Relaxed structures: I4/mcm Cr5B3(112) on P-3m1 Ti2O(10-10)

2 cells of Cr5B3(112) on 7 of Ti2O(10-10), with [1-31] along [1-21-6]; the film is strained by +2.2% and +2.0% in the plane and −0.7% along its normal. The learned potential PET-MAD placed the film on the substrate, for up to three pairs of terminations. DFT then relaxed up to 6 Å on each side of the interface, with the rest of the substrate held and the rest of the film rigid, and the same atoms of each slab alone.

The interface (48 B, 80 Cr, 35 O and 70 Ti atoms), relaxed in r2SCAN+rVV10:
233
Lattice="2.9481 9.6273 0 -8.8444 4.8136 0 0 0 38.4" pbc="T T F"
O -7.369 4.728 7.182
O -4.421 4.728 7.182
O -1.472 4.728 7.182
O -7.369 9.542 7.182
O -4.421 9.542 7.182
O -1.473 9.542 7.182
O 1.476 9.542 7.182
Ti -5.895 3.675 7.843
Ti -2.947 3.675 7.843
Ti 0.001 3.675 7.843
Ti -5.895 8.488 7.843
Ti -2.947 8.488 7.843
Ti 0.001 8.488 7.843
Ti -5.895 13.302 7.843
Ti -1.468 1.326 8.571
Ti -7.364 6.139 8.571
Ti -4.416 6.139 8.571
Ti -1.468 6.139 8.571
Ti 1.48 6.139 8.571
Ti -4.416 10.953 8.571
Ti -1.468 10.953 8.571
O 0.001 0.012 9.515
O -5.895 4.826 9.515
O -2.947 4.826 9.515
O 0.001 4.826 9.515
O -5.895 9.639 9.515
O -2.947 9.639 9.515
O 0.001 9.639 9.515
Ti -4.426 3.521 10.383
Ti -1.477 3.521 10.383
Ti -7.374 8.335 10.383
Ti -4.426 8.335 10.383
Ti -1.477 8.335 10.383
Ti 1.471 8.335 10.383
Ti -4.426 13.149 10.383
Ti 0.002 1.286 11.2
Ti -5.894 6.1 11.2
Ti -2.946 6.1 11.2
Ti 0.002 6.1 11.2
Ti -5.894 10.913 11.2
Ti -2.946 10.913 11.2
Ti 0.002 10.913 11.2
O -7.37 4.814 12.051
O -4.422 4.814 12.051
O -1.474 4.814 12.051
O 1.474 4.814 12.051
O -4.422 9.627 12.051
O -1.474 9.627 12.051
O 1.474 9.627 12.051
Ti -5.896 3.517 12.902
Ti -2.948 3.517 12.902
Ti 0 3.517 12.902
Ti -5.896 8.33 12.902
Ti -2.948 8.33 12.902
Ti 0 8.33 12.902
Ti -5.896 13.144 12.902
Ti -1.448 1.318 13.731
Ti -4.443 10.915 13.73
Ti -1.478 10.935 13.716
Ti -7.34 6.133 13.772
Ti -4.416 6.099 13.761
Ti -1.46 6.111 13.784
Ti 1.456 6.113 13.788
O 0.001 0.013 14.583
O -5.891 4.815 14.618
O -2.926 4.824 14.617
O -5.923 9.634 14.624
O -2.951 9.609 14.56
O 0.008 9.633 14.564
O 0.008 4.836 14.662
Ti -4.417 3.525 15.439
Ti -4.457 8.288 15.404
Ti -1.464 8.324 15.442
Ti 1.462 8.341 15.438
Ti -4.431 13.123 15.392
Ti -1.433 3.524 15.502
Ti -7.381 8.357 15.528
Ti -2.944 10.889 16.205
Ti 0.027 10.941 16.21
Ti 0.098 1.293 16.293
Ti -5.891 10.897 16.331
Ti -5.905 6.067 16.413
Ti -2.972 6.08 16.368
Ti -0.012 6.199 16.483
O -4.467 9.514 17.037
O -1.42 9.653 17.022
O 1.457 9.684 17.023
O -7.385 4.729 17.114
O -1.441 4.869 17.123
O -4.468 4.777 17.197
O 1.476 4.853 17.264
Ti -5.965 3.437 17.908
Ti -2.923 3.68 17.908
Ti -2.929 8.382 17.853
Ti -5.989 13.222 17.897
Ti -5.941 8.283 18.116
Ti 0.024 8.663 18.215
Ti -0.034 3.868 18.367
Ti -1.342 1.549 18.558
Ti -1.452 10.979 18.626
Ti -4.205 10.597 18.713
Ti -4.547 5.847 19.143
Ti 1.471 6.214 19.052
Ti -1.584 6.406 19.239
Ti -7.305 5.262 19.259
Cr -3.787 8.1 20.122
Cr -5.339 12.004 20.116
Cr -2.385 4.144 20.166
Cr 1.982 9.782 20.198
Cr -5.777 9.361 20.549
Cr -2.817 1.901 20.585
B -0.792 2.813 20.631
Cr -1.786 9.42 20.567
Cr -2.675 12.107 20.63
Cr 0.214 4.749 20.74
Cr -7.599 7.113 20.672
B -3.813 10.207 20.832
B -1.482 5.798 21.449
B -5.461 7.266 21.433
B -2.138 7.486 21.393
B -8.026 5.154 21.485
Cr -3.612 5.96 21.526
B 1.845 6.124 21.485
B -4.331 13.175 21.482
B -4.051 3.71 21.608
B 0.33 9.618 21.645
Cr -5.859 5.097 21.739
Cr 0.006 7.423 21.663
Cr 2.317 8.305 21.707
B 0.155 3.252 22.203
B -2.75 10.548 22.175
Cr -0.908 1.38 22.404
Cr -1.91 3.842 22.414
Cr -3.842 8.65 22.421
Cr -4.848 11.151 22.428
Cr -6.641 8.928 22.608
Cr -0.777 11.307 22.637
Cr 0.03 5.326 22.999
Cr -7.335 6.553 23.002
Cr -1.444 8.934 22.985
Cr -2.894 12.586 23.017
Cr -2.112 6.553 23.413
Cr -5.036 13.807 23.454
Cr -3.902 4.376 23.693
Cr 1.976 6.769 23.682
Cr -4.917 6.884 23.66
Cr 0.956 9.271 23.711
B -5.996 4.997 23.824
B -0.114 7.375 23.799
Cr 0.038 3.233 24.375
Cr -2.91 10.457 24.371
B -0.337 0.976 24.524
B -4.376 2.416 24.536
B -1.804 4.581 24.521
B -6.626 7.946 24.521
B -3.273 8.191 24.523
B -7.323 9.637 24.524
B -0.744 10.341 24.534
B -4.754 11.81 24.532
Cr -2.192 2.319 24.663
Cr -5.134 9.546 24.666
B -4.981 5.395 25.233
B 0.915 7.802 25.233
Cr -6.064 3.506 25.396
Cr -0.167 5.913 25.396
Cr -7.077 5.986 25.395
Cr -1.181 8.393 25.395
Cr -2.972 6.216 25.606
Cr -5.92 13.436 25.606
Cr -3.651 3.832 26.021
Cr -5.127 7.441 26.022
Cr 0.769 9.848 26.022
Cr -6.599 11.053 26.021
Cr -7.28 8.669 26.438
Cr -1.384 11.075 26.438
Cr -0.228 1.678 26.646
Cr -1.238 4.157 26.647
Cr -3.176 8.899 26.646
Cr -4.186 11.378 26.647
B -2.33 2.265 26.797
B -5.278 9.486 26.797
Cr -5.129 5.335 27.378
Cr 0.767 7.742 27.378
B -2.939 5.233 27.512
B -3.637 6.941 27.513
B 2.259 9.347 27.513
B -5.887 12.453 27.512
B -5.511 3.08 27.552
Cr -7.348 4.43 27.639
B 0.385 5.487 27.552
B -6.981 6.678 27.553
Cr -1.452 6.837 27.639
B -1.084 9.084 27.553
B -1.299 2.686 28.206
B -4.247 9.907 28.206
Cr -3.406 3.263 28.356
Cr -5.348 8.019 28.357
Cr 0.549 10.426 28.357
Cr -6.354 10.484 28.356
Cr 0.698 3.502 28.599
Cr -2.25 10.723 28.599
Cr -1.463 4.721 29.05
Cr -4.411 11.942 29.05
Cr 0.007 1.12 29.052
Cr -2.942 8.34 29.052
Cr -3.685 5.926 29.425
Cr 2.212 8.333 29.425
B -7.474 4.378 29.731
B -1.578 6.784 29.731
Cr -5.369 3.714 29.789
Cr 0.527 6.121 29.789
Cr -6.435 6.328 29.789
Cr -0.539 8.735 29.789
Cr -1.457 2.622 30.286
Cr -6.651 8.928 30.338
Cr -4.405 9.843 30.286
Cr -0.755 11.335 30.338
B -3.218 3.953 30.439
B -4.734 7.662 30.443
B 1.162 10.069 30.443
B -6.166 11.173 30.439
B 0.68 2.556 30.586
B 0.022 4.166 30.584
B -2.268 9.777 30.586
B -2.926 11.387 30.584
B -6.593 4.738 31.186
Cr -8.619 5.329 31.173
Cr -1.73 5.305 31.174
B -0.697 7.145 31.186
Cr -2.722 7.736 31.173
Cr -4.678 12.526 31.174
Cr -4.543 5.577 31.263
Cr 1.353 7.984 31.263

The strained slab of I4/mcm Cr5B3(112) alone (48 B and 80 Cr atoms), relaxed in r2SCAN+rVV10:
128
Lattice="2.9481 9.6273 0 -8.8444 4.8136 0 0 0 24" pbc="T T F"
Cr -0.911 0.737 6.453
Cr -2.399 4.382 6.453
Cr -3.859 7.957 6.453
Cr -5.347 11.602 6.453
B -0.787 2.913 6.868
B -3.736 10.134 6.868
Cr -2.828 2.08 6.955
Cr -5.776 9.301 6.955
Cr 0.247 4.802 7.078
Cr -7.571 7.101 7.078
Cr -1.674 9.508 7.078
Cr -2.701 12.023 7.078
B -7.989 5.127 7.557
B -1.434 5.92 7.557
B -2.093 7.534 7.557
B -4.382 13.14 7.557
B -4.068 3.782 7.728
B 1.828 6.189 7.728
B -5.471 7.217 7.728
B 0.425 9.624 7.728
Cr -3.6 5.977 7.758
Cr 2.296 8.384 7.758
Cr -5.863 5.053 7.955
Cr 0.033 7.46 7.956
B 0.153 3.297 8.473
B -2.795 10.518 8.473
Cr -0.912 1.396 8.599
Cr -1.938 3.91 8.599
Cr -3.86 8.617 8.599
Cr -4.886 11.13 8.599
Cr -6.605 8.962 8.871
Cr -0.709 11.369 8.871
Cr 0.019 5.343 9.219
Cr -7.355 6.555 9.219
Cr -1.459 8.962 9.219
Cr -2.929 12.564 9.219
Cr -2.121 6.581 9.622
Cr -5.069 13.801 9.622
Cr -3.917 4.4 9.908
Cr 1.979 6.807 9.908
Cr -4.931 6.882 9.908
Cr 0.965 9.289 9.908
B -6.021 4.989 10.043
B -0.125 7.395 10.043
Cr 0.022 3.244 10.62
Cr -2.926 10.464 10.62
B -0.337 0.979 10.745
B -1.819 4.61 10.745
B -3.285 8.2 10.745
B -4.767 11.83 10.745
B -4.389 2.44 10.76
B -6.639 7.952 10.76
B -7.337 9.66 10.76
B -0.743 10.358 10.76
Cr -2.193 2.34 10.904
Cr -5.141 9.56 10.904
B -4.989 5.41 11.463
B 0.908 7.817 11.463
Cr -6.071 3.521 11.625
Cr -0.175 5.928 11.625
Cr -7.085 6.001 11.624
Cr -1.188 8.408 11.624
Cr -2.98 6.231 11.836
Cr -5.928 13.451 11.836
Cr -3.659 3.847 12.25
Cr -5.135 7.456 12.252
Cr 0.762 9.863 12.252
Cr -6.607 11.068 12.25
Cr -7.288 8.684 12.668
Cr -1.391 11.091 12.668
Cr -0.235 1.693 12.876
Cr -1.245 4.172 12.877
Cr -3.183 8.914 12.876
Cr -4.193 11.393 12.877
B -2.338 2.28 13.027
B -5.286 9.501 13.027
Cr -5.137 5.35 13.607
Cr 0.759 7.757 13.607
B -2.947 5.248 13.742
B -3.645 6.956 13.743
B 2.252 9.362 13.743
B -5.895 12.468 13.742
B -5.519 3.095 13.782
B 0.378 5.502 13.782
B -6.988 6.692 13.782
B -1.092 9.099 13.782
Cr -7.356 4.445 13.869
Cr -1.46 6.852 13.869
B -1.307 2.701 14.435
B -4.255 9.922 14.435
Cr -3.413 3.278 14.586
Cr -5.355 8.034 14.586
Cr 0.541 10.441 14.586
Cr -6.361 10.499 14.586
Cr 0.69 3.517 14.828
Cr -2.258 10.738 14.828
Cr -0.001 1.135 15.282
Cr -1.471 4.736 15.28
Cr -2.949 8.355 15.282
Cr -4.419 11.957 15.28
Cr -3.692 5.941 15.655
Cr 2.204 8.348 15.655
Cr -5.377 3.729 16.019
B -7.482 4.393 15.961
Cr 0.519 6.136 16.019
Cr -6.443 6.343 16.019
B -1.586 6.799 15.961
Cr -0.546 8.75 16.019
Cr -1.465 2.637 16.515
Cr -4.413 9.858 16.515
Cr -6.659 8.943 16.568
Cr -0.762 11.35 16.568
B -3.226 3.968 16.669
B -4.742 7.677 16.672
B 1.154 10.084 16.672
B -6.174 11.188 16.669
B 0.673 2.571 16.815
B 0.014 4.181 16.814
B -2.275 9.792 16.815
B -2.934 11.402 16.814
B -6.601 4.753 17.416
Cr -8.626 5.344 17.402
Cr -1.738 5.32 17.404
B -0.705 7.16 17.416
Cr -2.73 7.751 17.402
Cr -4.686 12.541 17.404
Cr -4.551 5.592 17.493
Cr 1.345 7.999 17.493
